Relaxed structures: I41/amd TiO2(101) on P2/c GdTaO4(001)

3 cells of TiO2(101) on 2 of GdTaO4(001), with [13-1] along [110]; the film is strained by +0.4% and −3.8% in the plane and +2.0% along its normal. The learned potential PET-MAD placed the film on the substrate, for up to three pairs of terminations. DFT then relaxed up to 6 Å on each side of the interface, with the rest of the substrate held and the rest of the film rigid, and the same atoms of each slab alone.

The interface (14 Gd, 128 O, 14 Ta and 36 Ti atoms), relaxed in r2SCAN+rVV10:
192
Lattice="5.141 5.4617 0 -5.141 5.4617 0 0 0 53.76" pbc="T T F"
O 0.25 2.74 7.318
O 0.25 8.201 7.318
O -1.765 5.14 7.501
O 3.376 5.14 7.501
Ta -0.659 3.945 8.365
Gd -3.26 6.756 8.417
Gd 1.881 6.756 8.417
Ta -0.659 9.406 8.365
O -4.474 5.08 9.114
O 0.667 5.08 9.114
O -1.979 2.975 9.455
O -1.979 8.437 9.455
O 0.49 2.45 9.921
O 0.49 7.911 9.921
O -2.045 5.871 10.185
O 3.096 5.871 10.185
Ta -0.859 1.624 11.009
Gd -3.448 4.163 10.999
Gd 1.693 4.163 10.999
Ta -0.859 7.085 11.009
O 0.291 0.396 11.808
O 0.291 5.858 11.808
O -2.212 2.407 12.224
O -2.212 7.868 12.224
O 0.17 3.023 12.427
O 0.17 8.485 12.427
O -2.359 5.005 12.85
O 2.782 5.005 12.85
Ta -1.178 3.785 13.632
Gd -3.748 6.745 13.632
Gd 1.393 6.745 13.632
Ta -1.178 9.247 13.632
O 0.004 5.005 14.415
O 0.004 10.467 14.415
O -2.512 3.068 14.91
O 2.629 3.068 14.91
O -0.153 2.394 14.999
O -0.153 7.856 14.999
O -2.669 5.918 15.495
O 2.472 5.918 15.495
Ta -1.487 1.676 16.277
Gd 1.083 4.179 16.277
Ta -1.487 7.138 16.277
Gd 1.083 9.64 16.277
O -0.306 0.457 17.06
O -0.306 5.918 17.06
O -0.463 3.068 17.644
O -2.821 7.856 17.555
O 2.32 7.856 17.555
O -0.463 8.53 17.644
O -2.978 5.005 18.139
O 2.163 5.005 18.139
Gd 0.774 1.283 18.922
Ta -1.797 3.785 18.922
Ta 3.344 3.785 18.922
Gd 0.774 6.745 18.922
O -0.615 5.005 19.704
O 4.526 5.005 19.704
O 2.008 3.023 20.121
O -0.793 2.363 20.247
O 1.981 8.562 20.172
O -0.764 7.84 20.372
O 1.91 5.916 20.763
O -3.307 5.896 20.875
Gd 0.49 4.248 21.481
Ta -2.14 7.172 21.59
Ta 3.03 7.189 21.606
Gd 0.432 9.643 21.649
O 1.605 2.587 22.568
O -1.212 3.343 22.623
O -1.167 5.857 22.633
O 4.116 5.997 22.602
O 1.575 7.833 22.709
O -1.158 8.439 23.061
O 1.259 5.078 23.597
O -3.733 4.886 23.744
Ta -1.959 4.448 24.015
Ta 2.389 3.675 24.15
Gd 0.352 7.064 24.391
Gd -0.152 0.96 24.773
O 1.516 2.427 25.093
O -1.664 2.914 25.146
O 3.783 4.431 25.218
O -1.344 5.787 25.235
O 1.197 7.932 26.379
O 1.357 4.688 26.463
O -3.874 5.818 26.518
O 3.692 6.28 26.911
Ti -2.15 2.611 27.081
Ti 3.083 4.426 27.133
Ti -2.138 6.176 27.115
O -1.602 8.014 27.051
O -1.669 4.364 27.433
O -0.103 2.576 27.797
Ti 0.3 4.411 28.012
O -0.28 6.219 28.011
Ti 0.197 8.014 28.047
Ti 0.277 0.754 28.11
O -0.31 9.855 28.106
O 2.052 7.937 28.718
O 2.122 4.379 28.778
O -3.056 6.352 28.778
O -0.049 0.821 30.013
O -0.029 4.378 30.003
O -0.05 8.01 30.014
O -2.934 4.404 30.742
Ti 1.754 4.403 30.699
Ti -3.368 6.234 30.723
Ti 1.751 8.039 30.693
O 2.211 6.221 30.827
O 2.209 2.59 30.874
O -1.536 2.594 31.528
O 3.662 4.412 31.494
O -1.524 6.218 31.521
Ti -1.056 4.407 31.644
Ti 4.085 6.228 31.644
Ti -1.056 8.049 31.644
O 0.742 4.395 32.354
O -4.399 6.215 32.354
O 0.742 8.036 32.354
O -1.428 4.421 33.575
O 3.713 6.242 33.575
O -1.428 8.063 33.575
Ti 0.369 0.768 34.282
Ti 0.369 4.409 34.282
Ti 0.369 8.05 34.282
O 0.804 2.588 34.432
O 0.804 6.229 34.432
O 0.804 9.87 34.432
O 2.247 4.408 35.086
O -2.894 6.229 35.086
O 2.247 8.05 35.086
Ti -2.46 4.407 35.233
Ti 2.68 6.228 35.233
Ti -2.46 8.049 35.233
O -0.662 0.754 35.943
O -0.663 4.395 35.943
O -0.663 8.036 35.943
O 2.309 2.601 37.163
O -2.832 4.421 37.163
O 2.309 6.242 37.163
Ti -1.036 4.409 37.87
Ti 4.105 6.23 37.87
Ti -1.036 8.05 37.87
O -0.601 2.588 38.021
O -0.601 6.229 38.021
O -0.601 9.87 38.021
O 0.843 4.408 38.674
O -4.298 6.229 38.674
O 0.843 8.05 38.674
Ti 1.276 2.587 38.821
Ti -3.865 4.407 38.821
Ti 1.276 6.228 38.821
O -2.067 4.395 39.531
O 3.074 6.215 39.531
O -2.067 8.036 39.531
O 0.904 2.601 40.752
O 0.904 6.242 40.752
O 0.904 9.883 40.752
Ti -2.441 4.409 41.459
Ti 2.701 6.23 41.459
Ti -2.44 8.05 41.459
O -2.005 2.588 41.609
O 3.136 4.408 41.609
O -2.005 6.229 41.609
O -0.556 0.769 42.243
O -0.556 4.41 42.243
O -0.556 8.051 42.243
Ti -0.095 2.588 42.36
Ti -0.095 6.229 42.36
Ti -0.095 9.87 42.36
O 1.648 2.586 43.111
O -3.493 4.407 43.111
O 1.648 6.227 43.111
O -0.553 2.587 44.294
O -0.553 6.228 44.294
O -0.553 9.869 44.294
O 1.77 4.407 45.118
O -3.371 6.228 45.118
O 1.77 8.049 45.118
Ti 1.288 2.587 45.167
Ti -3.853 4.407 45.167
Ti 1.288 6.228 45.167
Ti -1.46 2.587 45.837
Ti 3.682 4.408 45.837
Ti -1.46 6.228 45.837
O -2.023 4.409 46.139
O 3.118 6.229 46.139
O -2.023 8.05 46.139
O 0.18 2.589 46.634
O 0.18 6.23 46.634
O 0.18 9.871 46.634

The strained slab of I41/amd TiO2(101) alone (72 O and 36 Ti atoms), relaxed in r2SCAN+rVV10:
108
Lattice="5.141 5.4617 0 -5.141 5.4617 0 0 0 33.6" pbc="T T F"
O 1.43 4.798 6.711
O -3.711 6.619 6.711
O 1.43 8.439 6.711
O -1.509 4.797 7.228
O 3.631 6.617 7.229
O -1.509 8.438 7.228
Ti -2.084 2.976 7.506
Ti 3.057 4.796 7.506
Ti -2.084 6.617 7.506
Ti 0.316 1.156 8.184
O -0.151 2.976 8.226
Ti 0.316 4.797 8.184
O -0.151 6.617 8.226
Ti 0.317 8.438 8.184
O -0.151 10.258 8.226
O 2.159 4.793 9.055
O -2.982 6.614 9.055
O 2.159 8.435 9.055
O -0.047 1.155 10.242
O -0.047 4.796 10.242
O -0.047 8.438 10.242
Ti 1.695 4.792 10.992
Ti -3.446 6.613 10.992
Ti 1.695 8.434 10.993
O 2.172 2.971 11.087
O -2.969 4.792 11.087
O 2.172 6.612 11.087
O -1.537 2.972 11.779
O 3.604 4.793 11.779
O -1.536 6.613 11.779
Ti -1.097 4.792 11.893
Ti 4.044 6.612 11.893
Ti -1.097 8.433 11.893
O 0.701 1.138 12.602
O 0.701 4.779 12.602
O 0.701 8.42 12.602
O -1.468 4.806 13.823
O 3.673 6.626 13.823
O -1.468 8.447 13.823
Ti 0.328 1.152 14.53
Ti 0.328 4.793 14.53
Ti 0.328 8.435 14.53
O 0.763 2.972 14.681
O -4.378 4.793 14.681
O 0.763 6.613 14.681
O 2.207 4.793 15.334
O -2.934 6.613 15.334
O 2.207 8.434 15.334
Ti 2.64 2.971 15.481
Ti -2.501 4.792 15.481
Ti 2.64 6.612 15.481
O -0.703 1.138 16.191
O -0.703 4.779 16.191
O -0.703 8.42 16.191
O 2.268 2.985 17.412
O -2.873 4.806 17.412
O 2.268 6.626 17.412
Ti -1.077 1.152 18.119
Ti -1.077 4.793 18.119
Ti -1.077 8.435 18.119
O -0.641 2.972 18.269
O 4.5 4.793 18.269
O -0.641 6.613 18.269
O 0.802 1.152 18.923
O 0.802 4.793 18.923
O 0.802 8.434 18.923
Ti 1.235 2.971 19.069
Ti -3.906 4.792 19.069
Ti 1.235 6.612 19.069
O -2.108 4.779 19.779
O 3.033 6.6 19.779
O -2.108 8.42 19.779
O 0.864 2.985 21
O -4.277 4.806 21
O 0.864 6.626 21
Ti 2.66 2.973 21.707
Ti -2.481 4.793 21.707
Ti 2.66 6.614 21.707
O -2.046 2.972 21.858
O 3.095 4.793 21.858
O -2.046 6.613 21.858
O -0.597 1.153 22.491
O -0.597 4.794 22.491
O -0.597 8.435 22.491
Ti -0.136 2.972 22.608
Ti -0.136 6.613 22.608
Ti -0.136 10.255 22.608
O 1.607 2.97 23.359
O -3.534 4.791 23.359
O 1.607 6.612 23.359
O -0.593 2.971 24.542
O -0.593 6.612 24.542
O -0.593 10.253 24.542
Ti 1.247 2.971 25.415
Ti -3.894 4.792 25.415
O 1.729 4.792 25.366
O -3.412 6.612 25.366
Ti 1.247 6.612 25.415
O 1.729 8.433 25.366
Ti -1.5 2.971 26.086
Ti 3.641 4.792 26.086
Ti -1.5 6.613 26.086
O -2.064 4.793 26.387
O 3.077 6.613 26.387
O -2.064 8.434 26.387
O 0.139 2.973 26.882
O 0.139 6.614 26.882
O 0.139 10.255 26.882
